Relaxed structures from a DFT study of one Ru atom on free-standing pristine monolayer h-BN, at 2% biaxial tension

They can include metastable forms and reference structures, such as a clean host or a free molecule. Learned potentials proposed many of the starting structures, and made any amorphous part.

A slab (B36N36Ru), relaxed in r2SCAN+rVV10:
73
Lattice="15.2964 0 0 -7.6482 13.247 0 0 0 14" pbc="T T F"
N 11.475 0.753 6.092
N 14.051 0.754 6.089
B 0.031 1.491 6.145
B 10.199 1.491 6.146
B 5.115 10.297 6.146
N 5.115 11.77 6.092
N 1.297 0.746 6.158
N 3.842 0.746 6.164
N 6.388 0.746 6.164
N 8.933 0.746 6.158
B 2.569 1.482 6.162
B 5.115 1.482 6.164
B 7.661 1.482 6.162
B 12.764 1.5 6.18
N 0.019 2.959 6.159
N 2.567 2.955 6.163
N 5.115 2.954 6.164
N 7.663 2.955 6.163
N 10.211 2.959 6.159
N 12.763 2.976 6.167
B -1.259 3.699 6.162
B 1.293 3.693 6.162
B 3.841 3.69 6.164
B 6.389 3.69 6.164
B 8.937 3.693 6.162
B 11.489 3.699 6.162
N -1.257 5.168 6.163
N 1.292 5.164 6.164
N 3.841 5.162 6.164
N 6.389 5.162 6.164
N 8.938 5.164 6.164
N 11.487 5.168 6.163
B -2.533 5.902 6.163
B 0.017 5.9 6.163
B 2.566 5.898 6.164
B 5.115 5.897 6.164
B 7.664 5.898 6.164
B 10.213 5.9 6.163
N -2.533 7.372 6.164
N 0.015 7.37 6.163
N 2.564 7.368 6.164
N 5.115 7.368 6.163
N 7.665 7.368 6.164
N 10.215 7.37 6.164
B -3.807 8.106 6.164
B -1.259 8.106 6.163
B 1.289 8.104 6.163
B 3.839 8.102 6.162
B 6.391 8.102 6.162
B 8.941 8.104 6.163
N -3.806 9.577 6.164
N -1.26 9.577 6.164
N 1.286 9.573 6.162
N 3.837 9.572 6.158
N 6.393 9.572 6.159
N 8.944 9.573 6.163
B -5.079 10.312 6.163
B -2.533 10.313 6.163
B 0.013 10.312 6.163
B 2.558 10.31 6.161
B 7.672 10.31 6.162
N -5.076 11.783 6.163
N -2.533 11.784 6.163
N 0.01 11.783 6.162
N 2.546 11.774 6.166
N 7.684 11.774 6.167
B -6.35 12.516 6.162
B -3.805 12.521 6.163
B -1.261 12.521 6.163
B 1.284 12.516 6.161
B 3.824 12.512 6.179
B 6.405 12.513 6.18
Ru 12.764 0.01 7.911

A slab (B36N36Ru), relaxed in r2SCAN+rVV10:
73
Lattice="15.2964 0 0 -7.6482 13.247 0 0 0 14" pbc="T T F"
N 1.286 0.764 6.092
N 14.007 0.764 6.089
B 2.563 1.5 6.146
B 12.731 1.501 6.142
B 7.647 10.307 6.146
N 7.647 11.781 6.092
N 3.829 0.756 6.159
N 6.374 0.756 6.163
N 8.919 0.756 6.163
N 11.465 0.756 6.156
B -0.002 1.51 6.179
B 5.101 1.492 6.161
B 7.647 1.492 6.163
B 10.192 1.492 6.16
N -0.002 2.986 6.166
N 2.551 2.969 6.159
N 5.099 2.965 6.163
N 7.647 2.964 6.163
N 10.195 2.965 6.161
N 12.742 2.97 6.156
B -1.275 3.709 6.161
B 1.272 3.708 6.162
B 3.825 3.703 6.162
B 6.373 3.7 6.163
B 8.921 3.7 6.162
B 11.469 3.703 6.16
N -1.277 5.178 6.162
N 1.275 5.178 6.163
N 3.824 5.174 6.164
N 6.372 5.172 6.164
N 8.921 5.172 6.163
N 11.47 5.174 6.163
B -2.552 5.91 6.162
B -0.001 5.912 6.163
B 2.549 5.91 6.163
B 5.098 5.908 6.164
B 7.647 5.907 6.163
B 10.196 5.908 6.163
N -2.55 7.38 6.163
N -0.001 7.382 6.164
N 2.547 7.38 6.164
N 5.096 7.378 6.164
N 7.647 7.378 6.163
N 10.197 7.378 6.163
B -3.824 8.114 6.162
B -1.275 8.116 6.163
B 1.273 8.116 6.163
B 3.821 8.114 6.163
B 6.371 8.112 6.162
B 8.923 8.112 6.161
N -3.82 9.583 6.162
N -1.274 9.587 6.163
N 1.272 9.587 6.164
N 3.818 9.583 6.163
N 6.369 9.582 6.159
N 8.925 9.582 6.158
B -5.092 10.32 6.161
B -2.547 10.322 6.162
B -0.001 10.323 6.162
B 2.545 10.322 6.163
B 5.09 10.32 6.162
N -5.08 11.784 6.166
N -2.544 11.793 6.161
N -0.001 11.795 6.162
N 2.542 11.793 6.162
N 5.079 11.785 6.167
B -6.359 12.522 6.18
B -3.818 12.526 6.161
B -1.273 12.531 6.162
B 1.271 12.531 6.162
B 3.816 12.526 6.161
B 6.357 12.523 6.179
Ru 0.003 0.021 7.911

A slab (B36N36Ru), relaxed in r2SCAN+rVV10:
73
Lattice="15.2964 0 0 -7.6482 13.247 0 0 0 14" pbc="T T F"
N 1.265 0.706 6.09
N -0.023 2.936 6.091
N 2.553 2.936 6.09
B -1.299 3.673 6.144
B 3.829 3.673 6.144
B -6.384 12.479 6.144
N 3.833 0.71 6.165
N 6.37 0.719 6.161
N 8.913 0.72 6.161
N 11.456 0.719 6.161
N 13.993 0.71 6.166
B -0.025 1.448 6.179
B 2.555 1.448 6.179
B 5.096 1.452 6.16
B 7.641 1.456 6.161
B 10.185 1.456 6.161
B 12.73 1.452 6.16
N 5.095 2.929 6.157
N 7.64 2.929 6.162
N 10.186 2.929 6.162
N 12.731 2.929 6.157
B 1.265 3.683 6.178
B 6.367 3.665 6.16
B 8.913 3.665 6.162
B 11.459 3.665 6.16
N -1.288 5.142 6.157
N 3.817 5.142 6.157
N 6.365 5.137 6.161
N 8.913 5.137 6.162
N 11.461 5.137 6.161
N 1.265 5.159 6.165
B -2.562 5.875 6.16
B -0.009 5.881 6.16
B 2.538 5.881 6.16
B 5.091 5.876 6.16
B 7.639 5.873 6.161
B 10.187 5.873 6.161
N -2.56 7.346 6.162
N 5.09 7.346 6.162
N 7.638 7.344 6.162
N 10.187 7.344 6.162
N -0.011 7.351 6.161
N 2.541 7.351 6.161
B -3.834 8.08 6.162
B -1.285 8.083 6.161
B 1.265 8.084 6.161
B 3.815 8.083 6.161
B 6.364 8.08 6.162
B 8.913 8.08 6.161
N -3.833 9.551 6.162
N -1.284 9.553 6.161
N 1.265 9.554 6.162
N 3.813 9.553 6.161
N 6.362 9.551 6.162
N 8.913 9.551 6.161
B -5.107 10.285 6.16
B -2.558 10.286 6.161
B -0.009 10.289 6.161
B 2.539 10.289 6.161
B 5.087 10.286 6.161
B 7.637 10.285 6.16
N -5.106 11.755 6.157
N -2.554 11.756 6.161
N -0.008 11.759 6.162
N 2.538 11.759 6.162
N 5.084 11.756 6.161
N 7.635 11.755 6.157
B -3.826 12.493 6.16
B -1.281 12.494 6.161
B 1.265 12.495 6.161
B 3.811 12.494 6.161
B 6.355 12.493 6.16
Ru 1.266 2.193 7.91

A slab (B36N36Ru), relaxed in r2SCAN+rVV10:
73
Lattice="15.2964 0 0 -7.6482 13.247 0 0 0 14" pbc="T T F"
B 5.113 5.878 6.15
N 5.085 7.332 6.117
N 2.532 7.372 6.134
B 6.357 8.033 6.128
B 3.804 8.071 6.113
N 3.774 9.524 6.105
N 6.326 9.482 6.102
B 5.042 10.22 6.09
N 5.007 11.667 6.116
B 6.394 3.667 6.248
N 6.387 5.133 6.194
N 3.842 5.18 6.16
B 2.566 5.922 6.166
B 7.66 5.852 6.212
N 7.646 7.316 6.18
N -0.025 7.377 6.233
B 8.919 8.044 6.225
B 1.25 8.101 6.18
N 8.902 9.51 6.239
N 1.233 9.564 6.188
B 7.597 10.173 6.179
B -0.04 10.303 6.246
B 2.507 10.28 6.156
N 2.501 11.748 6.191
B 1.238 12.494 6.247
B 3.776 12.463 6.205
N 6.364 0.732 6.319
N 8.914 0.716 6.275
N 11.461 0.692 6.315
B 10.198 1.44 6.309
B 7.646 1.457 6.286
N 7.665 2.925 6.274
N 10.223 2.912 6.344
N 5.12 2.953 6.297
B 8.946 3.65 6.294
B 3.867 3.729 6.287
N 8.938 5.119 6.27
N 1.295 5.226 6.256
B 10.21 5.85 6.296
B -2.553 5.884 6.336
B -0.005 5.917 6.294
N 10.197 7.323 6.269
N -2.567 7.356 6.289
B -3.843 8.083 6.286
B -1.303 8.105 6.265
N -3.857 9.56 6.31
N -1.316 9.575 6.275
B -5.136 10.281 6.332
B -2.592 10.312 6.326
N 7.557 11.614 6.262
N -0.042 11.77 6.272
B 6.258 12.351 6.288
B -1.314 12.512 6.331
B 5.102 1.48 6.384
B 11.509 3.639 6.414
N 11.489 5.118 6.357
N -1.274 5.168 6.385
N -2.604 11.787 6.385
B 12.754 1.402 6.518
N 2.615 3.056 6.499
B 1.352 3.818 6.543
N -5.162 11.764 6.493
B -3.877 12.538 6.516
N 13.89 0.493 6.643
N 3.829 0.768 6.583
N 12.799 2.902 6.557
B -1.249 3.718 6.623
B -6.518 12.284 6.687
B 2.697 1.648 6.945
N 0.087 3.18 6.924
B 0.452 2.037 7.649
Ru 0.018 0.189 7.91
N 1.644 1.347 7.854

A slab (B36N36Ru), relaxed in r2SCAN+rVV10:
73
Lattice="15.2964 0 0 -7.6482 13.247 0 0 0 14" pbc="T T F"
Ru 0.001 -0.001 6.09
N 3.83 0.736 7.844
N 6.375 0.736 7.846
N 8.92 0.736 7.849
N 11.465 0.736 7.849
B -0.001 1.49 7.822
B 5.102 1.472 7.846
B 7.648 1.472 7.849
B 10.193 1.472 7.85
N 2.552 2.95 7.845
N 5.1 2.945 7.849
N 12.743 2.949 7.847
N -0.001 2.966 7.834
B -1.275 3.689 7.842
B 1.273 3.689 7.841
B 3.826 3.683 7.847
B 11.469 3.683 7.849
N -1.277 5.158 7.842
N 1.275 5.158 7.842
N 3.824 5.154 7.847
N 11.471 5.154 7.848
B -2.551 5.89 7.845
B -0.001 5.891 7.842
B 2.549 5.89 7.846
N -2.549 7.36 7.844
N -0.001 7.362 7.843
N 2.548 7.36 7.847
N 10.198 7.358 7.848
B -3.823 8.094 7.845
B -1.275 8.096 7.843
B 1.273 8.096 7.845
B 3.822 8.094 7.848
B 8.924 8.092 7.849
N -3.82 9.563 7.841
N -1.274 9.567 7.842
N 1.272 9.567 7.845
N 3.818 9.563 7.846
N 6.37 9.562 7.85
N 8.925 9.562 7.847
B -5.091 10.3 7.841
B -2.547 10.302 7.841
B -0.001 10.303 7.844
B 2.545 10.302 7.846
B 5.09 10.3 7.845
N -5.08 11.764 7.833
N -2.544 11.773 7.84
N -0.001 11.774 7.845
N 2.542 11.773 7.846
N 5.079 11.764 7.837
B -6.359 12.502 7.82
B -3.818 12.506 7.84
B -1.273 12.511 7.844
B 1.272 12.511 7.847
B 3.816 12.506 7.845
B 6.357 12.502 7.823
N 1.287 0.744 7.908
N 14.008 0.744 7.909
B 2.563 1.481 7.856
B 12.732 1.481 7.859
N 7.648 2.944 7.853
N 10.195 2.945 7.852
B 6.373 3.68 7.852
B 8.922 3.68 7.853
N 6.373 5.152 7.853
N 8.922 5.152 7.853
B 5.098 5.888 7.851
B 7.647 5.887 7.854
B 10.197 5.888 7.85
N 5.097 7.358 7.85
N 7.648 7.358 7.852
B 6.371 8.092 7.851
B 7.647 10.287 7.86
N 7.647 11.76 7.91
